Relaxed structures from a DFT study of O on P's site at the intrinsic stacking fault on (111) in GaP (F-43m)

They can include metastable forms, forms that only their symmetry keeps from distorting, and reference structures, such as a clean host or a free molecule. Many lattices were held, and may come from another functional. Learned potentials proposed many of the starting structures, and made any amorphous part.

A periodic cell with the fault and a point defect at one site (96 Ga, 1 O and 95 P atoms, charge +1), relaxed in r2SCAN:
192
Lattice="11.5961 -6.695 0 0 13.3901 0 0 0 25.2799" pbc="T T T"
P 7.733 -0.002 2.347
P 3.867 6.694 2.347
P 5.811 -3.355 2.362
P 9.667 -3.349 2.359
P 0.002 -0.001 2.357
P 3.867 -0.003 2.359
P 1.933 3.346 2.359
P 5.79 3.34 2.362
P 9.664 3.348 2.359
P 0.002 6.706 2.362
P 7.734 6.692 2.359
P 1.936 10.043 2.359
Ga 1.933 -1.116 3.145
Ga 5.804 -1.12 3.137
Ga 9.666 -1.113 3.137
Ga 0.002 2.228 3.145
Ga 7.729 2.228 3.137
Ga 1.935 5.582 3.137
Ga 5.797 5.575 3.137
Ga 9.668 5.579 3.145
Ga 3.871 8.924 3.137
Ga 7.745 -4.472 3.159
Ga 3.856 2.223 3.159
Ga 0.002 8.939 3.159
P 7.753 -4.477 5.542
P 1.935 -1.117 5.525
P 5.806 -1.121 5.507
P 9.666 -1.111 5.507
P 0.002 2.23 5.525
P 3.847 2.219 5.542
P 7.727 2.227 5.507
P 1.935 5.584 5.507
P 5.795 5.574 5.507
P 9.666 5.578 5.525
P 0.002 8.948 5.542
P 3.873 8.922 5.507
Ga 9.693 -5.597 6.337
Ga 3.875 -2.237 6.288
Ga 7.74 -2.233 6.297
Ga 1.907 1.098 6.337
Ga 5.797 1.109 6.297
Ga 9.662 1.12 6.297
Ga 0.002 4.471 6.288
Ga 3.861 4.462 6.297
Ga 7.725 4.458 6.288
Ga 1.938 7.815 6.297
Ga 5.804 7.804 6.297
Ga 0.002 11.189 6.337
P 9.691 -5.595 8.747
P 3.877 -2.238 8.654
P 7.739 -2.231 8.667
P 1.91 1.1 8.747
P 5.799 1.108 8.667
P 9.662 1.119 8.667
P 0.002 4.472 8.654
P 3.862 4.463 8.667
P 7.724 4.457 8.654
P 1.94 7.813 8.667
P 5.802 7.803 8.667
P 0.003 11.186 8.747
Ga 5.809 -3.354 9.448
Ga 5.792 3.341 9.448
Ga 0.003 6.703 9.448
Ga 9.675 -3.336 9.454
Ga 3.875 -0.016 9.454
Ga 7.734 -0.001 9.463
Ga 9.65 3.347 9.454
Ga 1.926 3.359 9.454
Ga 3.868 6.693 9.463
Ga 7.726 6.679 9.454
Ga 1.951 10.042 9.454
Ga 0.003 -0.002 9.65
P 5.816 -3.358 11.825
P 9.722 -3.403 11.826
O 0.004 -0.003 11.847
P 3.793 -0.023 11.826
P 7.734 -0.002 11.842
P 1.88 3.291 11.826
P 5.786 3.337 11.824
P 9.685 3.422 11.826
P 0.003 6.71 11.825
P 3.868 6.693 11.842
P 7.809 6.672 11.826
P 1.917 10.116 11.826
Ga 9.821 -5.67 12.568
Ga 7.758 -2.265 12.635
Ga 3.887 -2.244 12.635
Ga 1.781 1.025 12.568
Ga 5.761 1.109 12.635
Ga 9.681 1.151 12.635
Ga 3.843 4.43 12.635
Ga 0.003 4.483 12.634
Ga 7.715 4.451 12.635
Ga 1.92 7.846 12.635
Ga 5.84 7.804 12.635
Ga 0.003 11.336 12.568
P 9.713 -5.608 14.952
P 3.881 -2.241 15
P 7.743 -2.24 15.002
P 1.889 1.087 14.953
P 5.79 1.109 15.002
P 9.668 1.127 15.002
P 0.003 4.476 15
P 3.858 4.454 15.002
P 7.721 4.454 15
P 1.934 7.821 15.002
P 5.812 7.804 15.002
P 0.003 11.21 14.952
Ga 5.812 -3.355 15.802
Ga 9.68 -3.36 15.773
Ga 3.852 -0.008 15.773
Ga 7.734 -0.001 15.791
Ga 1.922 3.335 15.773
Ga 5.79 3.34 15.802
Ga 9.669 3.364 15.773
Ga 0.003 6.706 15.802
Ga 3.868 6.694 15.791
Ga 7.75 6.687 15.773
Ga 1.933 10.058 15.773
Ga 0.003 -0.001 15.852
P 9.668 -3.36 18.142
P 3.857 0.002 18.142
P 1.933 3.335 18.142
P 9.675 3.354 18.142
P 7.744 6.697 18.142
P 1.927 10.049 18.142
P 5.801 -3.349 18.16
P 0.003 -0.002 18.194
P 7.733 -0.002 18.153
P 5.8 3.346 18.16
P 0.003 6.694 18.16
P 3.868 6.693 18.153
Ga 7.736 -4.466 18.948
Ga 5.795 -1.113 18.94
Ga 9.666 -1.124 18.94
Ga 3.866 2.229 18.948
Ga 7.739 2.233 18.94
Ga 1.936 5.571 18.94
Ga 5.806 5.582 18.94
Ga 0.003 8.928 18.948
Ga 3.862 8.928 18.94
Ga 1.941 -1.121 18.96
Ga 0.003 2.237 18.96
Ga 9.66 5.574 18.96
P 7.734 -4.465 21.313
P 1.938 -1.119 21.324
P 5.798 -1.116 21.309
P 9.666 -1.12 21.309
P 0.002 2.233 21.324
P 3.866 2.23 21.313
P 7.735 2.232 21.309
P 1.935 5.575 21.309
P 5.803 5.579 21.309
P 9.663 5.576 21.324
P 0.002 8.927 21.313
P 3.865 8.927 21.309
Ga 9.665 -5.58 22.11
Ga 3.871 -2.235 22.112
Ga 7.732 -2.233 22.101
Ga 1.936 1.115 22.11
Ga 5.801 1.115 22.101
Ga 9.666 1.113 22.101
Ga 0.002 4.465 22.112
Ga 3.869 4.462 22.101
Ga 7.73 4.46 22.112
Ga 1.935 7.809 22.101
Ga 5.8 7.81 22.101
Ga 0.002 11.156 22.11
P 9.665 -5.581 24.478
P 3.871 -2.235 24.481
P 7.734 -2.234 24.471
P 1.935 1.115 24.478
P 5.799 1.114 24.471
P 9.666 1.116 24.471
P 0.002 4.467 24.481
P 3.867 4.461 24.471
P 7.729 4.46 24.481
P 1.935 7.811 24.471
P 5.801 7.809 24.471
P 0.002 11.157 24.478
Ga 5.806 -3.352 25.268
Ga 9.666 -3.349 25.266
Ga 0.002 -0.001 25.265
Ga 3.868 -0.002 25.266
Ga 7.733 -0.001 25.258
Ga 1.935 3.347 25.266
Ga 5.794 3.343 25.268
Ga 9.665 3.346 25.266
Ga 0.002 6.701 25.268
Ga 3.867 6.694 25.258
Ga 7.733 6.693 25.266
Ga 1.935 10.041 25.266

A periodic cell with the fault and a point defect at one site (96 Ga, 1 O and 95 P atoms, charge +1), relaxed in r2SCAN:
192
Lattice="11.5961 -6.695 0 0 13.3901 0 0 0 25.2799" pbc="T T T"
P 5.797 -3.348 2.345
P 9.661 -3.346 2.341
P 3.865 0 2.343
P 7.73 0 2.345
P 11.595 0.001 2.345
P 1.932 3.349 2.343
P 5.799 3.349 2.341
P 9.662 3.347 2.345
P 3.864 6.696 2.345
P 7.729 6.695 2.345
P 11.594 6.694 2.343
P 1.932 10.04 2.341
Ga 7.73 -4.463 3.13
Ga 11.594 -4.463 3.125
Ga 5.798 -1.116 3.128
Ga 9.662 -1.116 3.13
Ga 3.866 2.233 3.125
Ga 7.73 2.232 3.13
Ga 1.932 5.58 3.128
Ga 5.797 5.58 3.13
Ga 9.662 5.579 3.128
Ga -0.001 8.927 3.13
Ga 3.864 8.927 3.13
Ga 1.932 12.273 3.125
P 7.728 -4.462 5.501
P 11.593 -4.462 5.497
P 5.797 -1.116 5.498
P 9.661 -1.115 5.502
P 3.866 2.233 5.496
P 7.731 2.233 5.501
P 1.932 5.58 5.498
P 5.799 5.58 5.501
P 9.662 5.579 5.498
P -0.001 8.925 5.501
P 3.864 8.925 5.501
P 1.932 12.272 5.497
Ga 3.866 -2.233 6.28
Ga 7.728 -2.231 6.287
Ga 11.595 -2.23 6.28
Ga 1.932 1.116 6.268
Ga 5.799 1.115 6.279
Ga 9.662 1.116 6.289
Ga 3.865 4.465 6.279
Ga 7.731 4.464 6.287
Ga 11.594 4.463 6.28
Ga 1.932 7.81 6.287
Ga 5.797 7.811 6.289
Ga 9.661 7.81 6.28
P 1.933 1.116 8.649
P 9.657 -5.576 8.653
P 7.726 -2.229 8.658
P 11.59 -2.228 8.653
P 5.804 1.119 8.652
P 9.663 1.116 8.661
P 3.871 4.467 8.652
P 7.735 4.466 8.658
P 1.932 7.805 8.658
P 5.798 7.811 8.661
P -0.001 11.152 8.653
P 3.865 11.152 8.653
Ga 9.658 -3.345 9.44
Ga 3.874 -0.005 9.415
Ga 1.933 3.358 9.415
Ga 5.803 3.35 9.44
Ga 11.588 6.69 9.415
Ga 1.932 10.037 9.44
Ga 7.731 0.001 9.455
Ga 11.594 0 9.455
Ga 9.664 3.346 9.455
Ga 3.867 6.695 9.455
Ga 7.73 6.696 9.454
Ga 5.797 10.041 9.455
P 9.649 -3.339 11.82
P 3.903 -0.022 11.828
P 7.725 0.007 11.838
P 11.593 -0.009 11.838
P 9.673 3.348 11.838
P 1.933 3.391 11.828
P 5.814 3.356 11.82
P 3.87 6.686 11.838
P 7.737 6.702 11.838
P 11.56 6.673 11.828
P 1.933 10.024 11.82
P 5.789 10.044 11.838
Ga 1.933 1.116 12.235
Ga 9.651 -5.549 12.641
Ga 7.717 -2.224 12.632
Ga 11.564 -2.236 12.641
Ga 5.811 1.146 12.641
Ga 9.664 1.115 12.638
Ga 3.899 4.459 12.641
Ga 7.745 4.471 12.632
Ga 1.933 7.794 12.632
Ga 5.799 7.811 12.638
Ga 0.02 11.132 12.641
Ga 3.846 11.132 12.641
P 9.77 -5.567 15.009
P 7.719 -2.224 15.005
P 3.804 -2.148 15.009
P 5.695 1.127 15.009
P 9.665 1.116 15.012
P 0.043 4.367 15.01
P 3.825 4.367 15.009
P 7.745 4.471 15.005
P 1.934 7.795 15.005
P 5.8 7.811 15.012
P 0.064 11.242 15.009
O 1.934 1.117 15.372
Ga 5.763 -3.31 15.797
Ga 9.654 -3.342 15.802
Ga 7.682 0.013 15.797
Ga 0.215 0.123 15.802
Ga 3.654 0.123 15.803
Ga 1.934 3.102 15.803
Ga 5.81 3.353 15.802
Ga 9.702 3.385 15.797
Ga 0.016 6.645 15.798
Ga 3.854 6.645 15.797
Ga 7.783 6.708 15.797
Ga 1.934 10.03 15.802
P 5.79 -3.344 18.155
P 9.666 -3.348 18.164
P 0.035 0.019 18.156
P 3.834 0.019 18.157
P 7.725 0.007 18.155
P 1.935 3.309 18.157
P 5.8 3.348 18.163
P 9.675 3.351 18.155
P 0 6.685 18.155
P 3.869 6.685 18.155
P 7.741 6.702 18.155
P 1.935 10.043 18.164
Ga 7.73 -4.457 18.948
Ga 5.788 -1.109 18.927
Ga 9.659 -1.116 18.948
Ga 7.736 2.238 18.948
Ga 1.935 5.565 18.927
Ga 5.807 5.579 18.948
Ga 9.678 5.586 18.927
Ga 0.006 8.921 18.948
Ga 3.864 8.921 18.948
Ga 11.594 -4.461 18.978
Ga 3.872 2.234 18.978
Ga 1.935 12.27 18.978
P 7.728 -4.461 21.311
P 11.595 -4.462 21.331
P 5.79 -1.11 21.297
P 9.661 -1.114 21.311
P 3.869 2.234 21.331
P 7.736 2.234 21.311
P 1.934 5.568 21.297
P 5.803 5.581 21.311
P 9.675 5.585 21.297
P 0.002 8.923 21.311
P 3.866 8.923 21.311
P 1.934 12.272 21.331
Ga 7.725 -2.227 22.094
Ga 1.934 1.116 22.113
Ga 5.805 1.116 22.105
Ga 9.665 1.116 22.104
Ga -0.001 4.468 22.105
Ga 3.869 4.468 22.105
Ga 7.739 4.468 22.094
Ga 11.595 4.459 22.105
Ga 1.934 7.803 22.094
Ga 5.799 7.811 22.104
Ga 9.66 7.811 22.105
Ga 3.87 11.154 22.105
P 3.867 -2.233 24.469
P 7.727 -2.229 24.462
P 1.933 1.116 24.475
P 5.8 1.115 24.469
P 9.663 1.116 24.469
P -0.001 4.466 24.469
P 3.866 4.466 24.469
P 7.734 4.466 24.462
P 11.594 4.462 24.469
P 1.933 7.807 24.462
P 5.798 7.811 24.469
P 9.661 7.81 24.469
Ga 5.799 -3.348 25.257
Ga 9.661 -3.345 25.251
Ga 3.867 -0.001 25.256
Ga 7.732 0 25.257
Ga 1.933 3.35 25.256
Ga 5.801 3.349 25.251
Ga 9.663 3.347 25.257
Ga 0 6.697 25.257
Ga 3.866 6.696 25.257
Ga 7.73 6.695 25.257
Ga 11.595 6.694 25.256
Ga 1.933 10.04 25.251

A periodic cell with the fault and a point defect at one site (96 Ga, 1 O and 95 P atoms, charge +1), relaxed in r2SCAN:
192
Lattice="11.5961 -6.695 0 0 13.3901 0 0 0 25.2799" pbc="T T T"
P 9.663 -3.344 2.342
P 0.001 0.002 2.347
P 3.865 0.001 2.349
P 1.932 3.349 2.349
P 5.797 3.349 2.348
P 1.934 10.043 2.342
P 5.802 -3.346 2.351
P 7.732 0.001 2.35
P 9.664 3.35 2.351
P 0.002 6.7 2.351
P 3.865 6.699 2.35
P 7.732 6.697 2.351
Ga 7.737 -4.462 3.142
Ga 1.933 -1.116 3.135
Ga 5.799 -1.114 3.138
Ga 9.667 -1.114 3.139
Ga -0.001 2.235 3.135
Ga 3.865 2.233 3.138
Ga 7.73 2.233 3.138
Ga 1.933 5.582 3.138
Ga 5.797 5.581 3.138
Ga 9.667 5.583 3.139
Ga 0.003 8.934 3.142
Ga 3.867 8.932 3.139
P 7.746 -4.462 5.514
P 1.938 -1.111 5.508
P 5.804 -1.112 5.508
P 9.674 -1.113 5.51
P 0.006 2.237 5.508
P 3.87 2.236 5.509
P 7.733 2.234 5.508
P 1.937 5.585 5.507
P 5.8 5.583 5.509
P 9.671 5.586 5.509
P 0.007 8.942 5.514
P 3.872 8.937 5.51
Ga 9.68 -5.579 6.31
Ga 3.872 -2.22 6.302
Ga 7.739 -2.227 6.291
Ga 1.938 1.121 6.292
Ga 5.8 1.117 6.298
Ga 9.672 1.123 6.289
Ga 0.012 4.466 6.302
Ga 3.866 4.467 6.298
Ga 7.737 4.469 6.287
Ga 1.939 7.819 6.291
Ga 5.806 7.818 6.29
Ga 0.006 11.176 6.31
P 9.693 -5.581 8.691
P 3.872 -2.211 8.678
P 7.741 -2.224 8.659
P 1.945 1.126 8.67
P 5.801 1.12 8.671
P 9.677 1.125 8.659
P 0.019 4.463 8.678
P 3.868 4.468 8.671
P 7.743 4.473 8.655
P 1.942 7.819 8.659
P 5.811 7.821 8.659
P 0.012 11.188 8.691
Ga 5.806 -3.336 9.45
Ga 7.743 0.009 9.444
Ga 5.813 3.358 9.439
Ga 9.674 3.358 9.448
Ga 0.012 6.7 9.45
Ga 3.877 6.705 9.444
Ga 7.743 6.703 9.448
Ga 9.671 -3.341 9.451
Ga 0.044 0.027 9.525
Ga 3.863 0.022 9.484
Ga 1.949 3.338 9.484
Ga 1.94 10.049 9.451
P 5.806 -3.333 11.832
P 9.669 -3.342 11.832
P 7.753 0.009 11.824
P 5.816 3.36 11.815
P 9.674 3.36 11.83
P 0.015 6.698 11.832
P 3.883 6.714 11.824
P 7.745 6.701 11.831
P 1.938 10.048 11.832
P 3.878 0.023 11.891
P 1.957 3.35 11.891
P 0.09 0.054 11.956
Ga 9.679 -5.576 12.607
Ga 3.867 -2.229 12.624
Ga 7.738 -2.22 12.621
Ga 5.835 1.136 12.614
Ga 9.682 1.123 12.619
Ga 0.001 4.468 12.624
Ga 3.899 4.489 12.614
Ga 7.74 4.471 12.619
Ga 1.945 7.815 12.621
Ga 5.811 7.827 12.619
Ga 0.008 11.174 12.607
Ga 2.041 1.181 12.856
O 2.277 1.318 14.863
P 9.627 -5.547 14.992
P 7.724 -2.229 14.999
P 3.806 -2.134 14.993
P 5.788 1.147 14.985
P 9.671 1.075 14.998
P 0.053 4.366 14.993
P 3.885 4.444 14.985
P 7.744 4.473 15
P 1.93 7.808 15
P 5.765 7.841 14.998
P 0.007 11.114 14.992
Ga 3.739 0.177 15.666
Ga 2.021 3.155 15.666
Ga 5.76 -3.294 15.793
Ga 9.664 -3.321 15.817
Ga 7.709 -0.003 15.797
Ga 9.643 3.305 15.808
Ga 5.82 3.362 15.799
Ga 0.026 6.639 15.793
Ga 3.85 6.682 15.797
Ga 7.682 6.702 15.807
Ga 1.954 10.033 15.816
Ga 11.261 6.503 15.922
P 3.8 0.039 18.063
P 1.932 3.276 18.063
P 5.772 10.047 18.15
P 9.645 -3.345 18.168
P 7.71 0 18.154
P 11.585 -0.022 18.15
P 5.788 3.344 18.161
P 9.653 3.331 18.165
P 3.853 6.681 18.154
P 7.709 6.698 18.165
P 11.586 6.691 18.195
P 1.923 10.028 18.168
Ga 11.585 -4.443 18.944
Ga 5.75 -1.098 18.895
Ga 1.922 5.532 18.895
Ga 1.943 12.257 18.944
Ga 9.643 -1.113 18.956
Ga 3.853 2.227 18.953
Ga 7.712 2.225 18.96
Ga 11.588 2.211 18.953
Ga 5.781 5.57 18.96
Ga 9.62 5.556 18.968
Ga 3.856 8.912 18.956
Ga 7.707 8.934 18.953
P 11.592 -4.466 21.306
P 5.768 -1.107 21.274
P 9.651 -1.116 21.315
P 3.857 2.229 21.312
P 7.722 2.228 21.32
P 11.589 2.221 21.313
P 1.924 5.552 21.274
P 5.788 5.576 21.32
P 9.654 5.576 21.323
P 3.857 8.919 21.315
P 7.716 8.929 21.313
P 1.926 12.275 21.306
Ga 9.654 -5.575 22.101
Ga 7.706 -2.223 22.087
Ga 11.588 -2.233 22.101
Ga 1.927 1.115 22.105
Ga 5.787 1.111 22.104
Ga 9.654 1.113 22.112
Ga 3.854 4.459 22.104
Ga 7.718 4.458 22.113
Ga 11.593 4.455 22.101
Ga 1.926 7.788 22.087
Ga 5.79 7.808 22.112
Ga 3.858 11.155 22.101
P 7.719 -2.227 24.458
P 11.592 -2.231 24.466
P 1.928 1.115 24.469
P 5.792 1.113 24.469
P 9.659 1.115 24.475
P 3.859 4.462 24.469
P 7.727 4.463 24.476
P 11.593 4.462 24.466
P 1.929 7.801 24.458
P 5.794 7.811 24.475
P 9.659 7.812 24.466
P 3.862 11.157 24.467
Ga 5.795 -3.347 25.263
Ga 9.655 -3.344 25.252
Ga 3.861 -0.002 25.262
Ga 7.726 0 25.262
Ga 11.593 0 25.263
Ga 1.927 3.347 25.261
Ga 5.792 3.346 25.26
Ga 9.661 3.347 25.264
Ga 3.861 6.694 25.262
Ga 7.728 6.696 25.264
Ga 11.592 6.695 25.259
Ga 1.93 10.036 25.252

A periodic cell with the fault and a point defect at one site (96 Ga, 1 O and 95 P atoms, charge +1), relaxed in r2SCAN:
192
Lattice="11.5961 -6.695 0 0 13.3901 0 0 0 25.2799" pbc="T T T"
P 9.661 -3.345 2.346
P 5.798 3.35 2.346
P 1.931 10.043 2.346
P 11.594 -6.694 2.351
P 5.799 -3.346 2.354
P 3.864 0.001 2.351
P 7.73 0 2.354
P 1.931 3.35 2.351
P 9.66 3.349 2.354
P -0.001 6.698 2.354
P 3.863 6.698 2.354
P 7.728 6.695 2.354
Ga 7.733 -4.463 3.143
Ga 11.593 -4.461 3.137
Ga 1.931 -1.116 3.137
Ga 5.796 -1.114 3.141
Ga 9.665 -1.116 3.143
Ga 3.865 2.234 3.137
Ga 7.726 2.232 3.143
Ga 11.595 2.237 3.143
Ga 1.931 5.581 3.141
Ga 5.794 5.579 3.143
Ga 9.662 5.581 3.141
Ga 3.864 8.932 3.143
P 7.734 -4.465 5.516
P 11.594 -4.461 5.51
P 1.931 -1.115 5.51
P 5.796 -1.114 5.512
P 9.667 -1.117 5.516
P 3.864 2.234 5.511
P 7.723 2.23 5.516
P 11.594 2.24 5.516
P 1.931 5.581 5.512
P 5.79 5.578 5.516
P 9.661 5.581 5.511
P 3.864 8.935 5.516
Ga 9.669 -5.582 6.307
Ga 3.864 -2.222 6.307
Ga 7.73 -2.23 6.295
Ga 1.931 1.118 6.289
Ga 5.789 1.113 6.307
Ga 9.662 1.117 6.296
Ga 0.006 4.462 6.307
Ga 3.856 4.462 6.307
Ga 7.728 4.465 6.295
Ga 11.593 4.473 6.306
Ga 1.931 7.814 6.295
Ga 5.796 7.813 6.295
P 9.674 -5.583 8.685
P 3.861 -2.216 8.685
P 7.725 -2.229 8.664
P 1.93 1.117 8.668
P 5.783 1.112 8.685
P 9.661 1.117 8.666
P 0.008 4.456 8.685
P 3.852 4.456 8.685
P 7.731 4.466 8.664
P 1.93 7.809 8.664
P 5.796 7.813 8.666
P 0 11.174 8.685
Ga 5.793 -3.345 9.456
Ga 9.657 -3.344 9.45
Ga 0.021 0.015 9.497
Ga 3.839 0.015 9.497
Ga 7.727 0.003 9.456
Ga 11.594 -0.001 9.456
Ga 1.93 3.322 9.497
Ga 9.663 3.35 9.456
Ga 5.8 3.351 9.451
Ga 3.864 6.694 9.456
Ga 7.73 6.698 9.456
Ga 1.93 10.04 9.451
P 9.652 -3.341 11.828
P 7.726 0.004 11.838
P 11.593 -0.002 11.838
P 9.665 3.349 11.838
P 5.804 3.353 11.828
P 3.864 6.693 11.838
P 7.73 6.698 11.837
P 1.93 10.034 11.828
P 5.792 10.044 11.838
P 0.022 0.016 11.918
P 3.837 0.016 11.919
P 1.929 3.319 11.918
Ga 9.652 -5.564 12.627
Ga 7.721 -2.227 12.627
Ga 11.577 -2.231 12.627
Ga 5.803 1.13 12.627
Ga 9.661 1.117 12.63
Ga 3.878 4.464 12.628
Ga 7.734 4.468 12.627
Ga 1.93 7.805 12.627
Ga 5.795 7.812 12.63
Ga 0.006 11.146 12.627
Ga 3.855 11.146 12.627
Ga 1.929 1.117 12.826
P 9.733 -5.557 14.998
P 3.809 -2.18 14.999
P 7.715 -2.223 15.004
O 1.928 1.118 15.001
P 5.725 1.138 14.999
P 9.663 1.117 15.008
P 0.015 4.391 14.999
P 3.844 4.39 14.999
P 7.741 4.471 15.004
P 1.931 7.796 15.004
P 5.797 7.811 15.008
P 0.053 11.211 14.999
Ga 0.15 0.089 15.728
Ga 3.717 0.085 15.732
Ga 1.929 3.17 15.728
Ga 5.772 -3.32 15.801
Ga 9.645 -3.337 15.809
Ga 7.694 0.01 15.801
Ga 5.811 3.358 15.809
Ga 9.687 3.376 15.801
Ga 0.01 6.66 15.801
Ga 3.853 6.659 15.8
Ga 7.765 6.703 15.801
Ga 1.93 10.025 15.81
P 0.05 0.03 18.102
P 3.813 0.03 18.105
P 1.931 3.288 18.103
P 9.658 -3.345 18.167
P 7.722 0.01 18.157
P 11.591 -0.011 18.157
P 5.8 3.35 18.167
P 9.674 3.351 18.157
P 3.868 6.684 18.156
P 7.737 6.705 18.157
P 1.931 10.039 18.167
P 5.785 10.046 18.157
Ga 5.775 -1.102 18.908
Ga 1.931 5.554 18.907
Ga 9.685 5.593 18.907
Ga 7.725 -4.455 18.955
Ga 11.591 -4.461 18.958
Ga 9.653 -1.115 18.955
Ga 3.867 2.235 18.959
Ga 7.734 2.24 18.955
Ga 5.805 5.58 18.955
Ga 0.003 8.919 18.955
Ga 3.86 8.919 18.955
Ga 1.931 12.271 18.959
P 7.725 -4.46 21.316
P 1.931 -1.114 21.317
P 5.779 -1.105 21.284
P 9.658 -1.113 21.316
P 0 2.232 21.316
P 3.863 2.232 21.317
P 7.734 2.236 21.316
P 1.932 5.559 21.283
P 5.802 5.582 21.316
P 9.68 5.59 21.283
P -0.001 8.922 21.316
P 3.864 8.922 21.316
Ga 9.661 -5.577 22.103
Ga 7.716 -2.223 22.093
Ga 11.594 -2.23 22.103
Ga 1.931 1.117 22.111
Ga 5.799 1.118 22.104
Ga 9.662 1.116 22.112
Ga 3.866 4.465 22.103
Ga 7.743 4.472 22.093
Ga 1.932 7.796 22.093
Ga 5.797 7.812 22.112
Ga -0.001 11.157 22.104
Ga 3.864 11.157 22.104
P 9.661 -5.579 24.469
P 3.865 -2.231 24.47
P 7.723 -2.227 24.463
P 1.931 1.117 24.474
P 5.798 1.116 24.47
P 9.662 1.117 24.477
P -0.001 4.466 24.469
P 3.864 4.466 24.469
P 7.736 4.469 24.463
P 11.594 4.464 24.47
P 1.931 7.804 24.463
P 5.797 7.812 24.477
Ga 11.594 -6.694 25.263
Ga 5.797 -3.346 25.265
Ga 9.659 -3.344 25.254
Ga 3.865 0.001 25.263
Ga 7.729 0.001 25.265
Ga 1.932 3.35 25.263
Ga 9.662 3.349 25.265
Ga 5.801 3.351 25.255
Ga -0.001 6.696 25.265
Ga 3.864 6.696 25.265
Ga 7.73 6.696 25.265
Ga 1.932 10.039 25.254
